Relaxed structures from a DFT study of the etch step Cl(g) → Cl (on the site's own Si), with none of the surface's bonds parted (the first reaction of Cl• near the Si-Si back bond of (*Si)3SiCl) on Si(111), with one H on each top Si atom

They can include metastable forms and reference structures, such as a clean host or a free molecule. Learned potentials proposed many of the starting structures, and made any amorphous part.

A slab (Cl2H17Si54), relaxed in r2SCAN+rVV10 with the first 27 atoms held:
73
Lattice="11.531 0 0 -5.7655 9.9861 0 0 0 27.5" pbc="T T F"
H 1.922 1.11 6
H 5.765 1.11 6
H 9.609 1.11 6
H 0 4.438 6
H 3.844 4.438 6
H 7.687 4.438 6
H -1.922 7.767 6
H 1.922 7.767 6
H 5.766 7.767 6
Si 1.922 1.11 7.496
Si 5.765 1.11 7.496
Si 9.609 1.11 7.496
Si 0 4.438 7.496
Si 3.844 4.438 7.496
Si 7.687 4.438 7.496
Si -1.922 7.767 7.496
Si 1.922 7.767 7.496
Si 5.766 7.767 7.496
Si 0 0 8.28
Si 3.844 0 8.28
Si 7.687 0 8.28
Si -1.922 3.329 8.28
Si 1.922 3.329 8.28
Si 5.766 3.329 8.28
Si -3.844 6.657 8.28
Si 0 6.657 8.28
Si 3.844 6.657 8.28
Si 3.854 0.011 10.626
Si 7.686 0.005 10.629
Si 11.523 0.002 10.624
Si -1.908 3.314 10.639
Si 1.92 3.323 10.646
Si 5.748 3.317 10.641
Si -3.832 6.644 10.598
Si 0.013 6.659 10.632
Si 3.834 6.662 10.628
Si 7.682 2.226 11.424
Si -1.919 5.549 11.389
Si 1.927 5.54 11.446
Si 5.771 5.558 11.369
Si -3.841 8.877 11.352
Si 0.001 8.88 11.425
Si 3.838 8.881 11.422
Si 0.014 2.204 11.468
Si 3.821 2.214 11.489
Si -1.933 5.576 13.72
Si 5.799 5.595 13.695
Si -3.834 8.914 13.658
Si -0.012 2.203 13.841
Si 7.673 2.241 13.774
Si 1.913 5.538 13.811
Si 0.006 8.882 13.777
Si 3.83 8.888 13.774
Si 3.817 2.186 13.88
Si -0.049 4.465 14.547
Si 3.899 4.498 14.537
Si 7.686 4.476 14.513
Si -1.957 7.807 14.49
Si 5.793 7.831 14.49
Si 5.776 1.109 14.575
Si 9.573 1.118 14.56
Si 1.92 7.766 14.552
Si 1.867 1.35 14.991
H 1.814 0.142 15.868
H 7.684 4.504 16.005
H -0.165 4.576 16.026
H -2.006 7.797 15.984
H 1.916 7.788 16.045
H 5.85 7.811 15.981
H 5.824 1.084 16.067
H 9.549 1.102 16.054
Cl 4.239 4.837 16.566
Cl 1.83 2.631 16.713

A slab (Cl2H17Si54), relaxed in r2SCAN+rVV10 with the first 27 atoms held:
73
Lattice="11.531 0 0 -5.7655 9.9861 0 0 0 27.5" pbc="T T F"
H 1.922 1.11 6
H 5.765 1.11 6
H 9.609 1.11 6
H 0 4.438 6
H 3.844 4.438 6
H 7.687 4.438 6
H -1.922 7.767 6
H 1.922 7.767 6
H 5.766 7.767 6
Si 1.922 1.11 7.496
Si 5.765 1.11 7.496
Si 9.609 1.11 7.496
Si 0 4.438 7.496
Si 3.844 4.438 7.496
Si 7.687 4.438 7.496
Si -1.922 7.767 7.496
Si 1.922 7.767 7.496
Si 5.766 7.767 7.496
Si 0 0 8.28
Si 3.844 0 8.28
Si 7.687 0 8.28
Si -1.922 3.329 8.28
Si 1.922 3.329 8.28
Si 5.766 3.329 8.28
Si -3.844 6.657 8.28
Si 0 6.657 8.28
Si 3.844 6.657 8.28
Si 3.853 0 10.629
Si 7.679 0.005 10.63
Si 1.928 3.33 10.621
Si 5.766 3.334 10.629
Si 9.606 3.332 10.627
Si -3.825 6.645 10.641
Si -0.003 6.655 10.643
Si 3.828 6.65 10.641
Si 5.769 9.97 10.603
Si 0.001 2.214 11.365
Si 3.846 2.222 11.416
Si 7.685 2.225 11.422
Si 5.764 5.555 11.416
Si -3.844 8.88 11.394
Si 0.001 8.873 11.44
Si 3.845 8.887 11.391
Si -1.902 5.534 11.478
Si 1.9 5.534 11.464
Si 0.01 2.275 13.674
Si -3.855 8.915 13.727
Si 3.865 8.922 13.723
Si 3.852 2.216 13.768
Si 7.676 2.238 13.773
Si 1.899 5.527 13.84
Si 5.766 5.58 13.767
Si 0 8.868 13.797
Si -1.925 5.547 13.855
Si 5.769 1.108 14.546
Si 1.885 1.159 14.498
Si 9.637 1.181 14.498
Si 3.856 4.443 14.523
Si -1.967 7.81 14.544
Si 1.963 7.808 14.545
Si 5.764 7.811 14.518
Si 7.66 4.451 14.567
Si -0.032 4.73 15.012
H -0.126 3.547 15.912
H 1.849 1.145 15.991
H 5.766 1.12 16.04
H 9.675 1.162 15.992
H 5.765 7.823 16.012
H -2.072 7.911 16.025
H 2.084 7.914 16.023
H 7.627 4.434 16.06
Cl 3.904 4.413 16.605
Cl 0.048 6.064 16.7

A slab (Cl2H17Si54), relaxed in r2SCAN+rVV10 with the first 27 atoms held:
73
Lattice="11.531 0 0 -5.7655 9.9861 0 0 0 25" pbc="T T F"
H 1.922 1.11 6
H 5.765 1.11 6
H 9.609 1.11 6
H 0 4.438 6
H 3.844 4.438 6
H 7.687 4.438 6
H -1.922 7.767 6
H 1.922 7.767 6
H 5.766 7.767 6
Si 1.922 1.11 7.496
Si 5.765 1.11 7.496
Si 9.609 1.11 7.496
Si 0 4.438 7.496
Si 3.844 4.438 7.496
Si 7.687 4.438 7.496
Si -1.922 7.767 7.496
Si 1.922 7.767 7.496
Si 5.766 7.767 7.496
Si 0 0 8.28
Si 3.844 0 8.28
Si 7.687 0 8.28
Si -1.922 3.329 8.28
Si 1.922 3.329 8.28
Si 5.766 3.329 8.28
Si -3.844 6.657 8.28
Si 0 6.657 8.28
Si 3.844 6.657 8.28
Si 7.678 0.005 10.63
Si 1.928 3.329 10.621
Si 5.766 3.334 10.628
Si 9.605 3.332 10.626
Si -3.825 6.645 10.641
Si 3.828 6.65 10.641
Si -0.004 6.654 10.643
Si -1.912 9.985 10.628
Si 5.77 9.97 10.604
Si 0.001 2.215 11.365
Si 3.845 2.221 11.416
Si 7.684 2.225 11.422
Si 5.763 5.556 11.416
Si -3.844 8.88 11.394
Si 0.001 8.872 11.44
Si 3.844 8.887 11.391
Si -1.902 5.534 11.477
Si 1.9 5.533 11.463
Si 0.01 2.271 13.675
Si -3.856 8.913 13.727
Si 3.864 8.919 13.723
Si 3.852 2.214 13.768
Si 7.676 2.236 13.774
Si 1.899 5.524 13.839
Si 5.766 5.577 13.766
Si 0 8.866 13.798
Si -1.926 5.545 13.855
Si 5.768 1.106 14.547
Si 1.885 1.157 14.499
Si 9.635 1.179 14.499
Si 3.856 4.44 14.523
Si -1.967 7.809 14.545
Si 1.962 7.806 14.546
Si 5.763 7.809 14.518
Si 7.659 4.449 14.567
Si -0.034 4.726 15.011
H -0.128 3.54 15.909
H 1.851 1.143 15.993
H 5.764 1.118 16.04
H 9.673 1.159 15.992
H 5.763 7.822 16.011
H -2.072 7.91 16.026
H 2.083 7.912 16.024
H 7.627 4.433 16.06
Cl 3.904 4.41 16.605
Cl 0.046 6.057 16.701

A slab (Cl2H17Si54), relaxed in r2SCAN+rVV10 with the first 27 atoms held:
73
Lattice="11.531 0 0 -5.7655 9.9861 0 0 0 25" pbc="T T F"
H 1.922 1.11 6
H 5.765 1.11 6
H 9.609 1.11 6
H 0 4.438 6
H 3.844 4.438 6
H 7.687 4.438 6
H -1.922 7.767 6
H 1.922 7.767 6
H 5.766 7.767 6
Si 1.922 1.11 7.496
Si 5.765 1.11 7.496
Si 9.609 1.11 7.496
Si 0 4.438 7.496
Si 3.844 4.438 7.496
Si 7.687 4.438 7.496
Si -1.922 7.767 7.496
Si 1.922 7.767 7.496
Si 5.766 7.767 7.496
Si 0 0 8.28
Si 3.844 0 8.28
Si 7.687 0 8.28
Si -1.922 3.329 8.28
Si 1.922 3.329 8.28
Si 5.766 3.329 8.28
Si -3.844 6.657 8.28
Si 0 6.657 8.28
Si 3.844 6.657 8.28
Si 1.925 3.313 10.602
Si 5.777 3.33 10.629
Si 9.6 3.334 10.63
Si -3.842 6.665 10.628
Si -0.003 6.662 10.626
Si 3.851 6.661 10.621
Si -1.905 9.97 10.641
Si 1.921 9.982 10.644
Si 5.749 9.978 10.642
Si 0.001 2.229 11.391
Si 3.844 2.222 11.385
Si 7.689 2.215 11.441
Si 1.925 5.542 11.361
Si -1.925 5.554 11.421
Si 5.767 5.551 11.416
Si -3.846 8.885 11.423
Si 0.021 8.864 11.477
Si 3.822 8.863 11.472
Si 3.832 2.246 13.718
Si 0.02 2.262 13.722
Si 1.921 5.614 13.671
Si 7.688 2.21 13.799
Si -1.932 5.565 13.773
Si 5.783 5.562 13.768
Si 3.828 8.85 13.848
Si -3.852 8.903 13.773
Si -0.004 8.877 13.854
Si 9.648 1.148 14.545
Si 1.918 1.152 14.517
Si 5.722 1.153 14.548
Si 7.689 4.436 14.546
Si 0.027 4.505 14.499
Si 3.808 4.489 14.453
Si -1.95 7.78 14.562
Si 5.777 7.774 14.566
Si 1.887 8.06 15.009
H 1.775 6.879 15.908
H 1.919 1.164 16.01
H 5.612 1.248 16.028
H 9.776 1.262 16.022
H 0.061 4.491 15.992
H 7.689 4.457 16.039
H -1.984 7.759 16.055
H 5.816 7.754 16.059
Cl 3.77 4.461 16.537
Cl 1.981 9.393 16.703
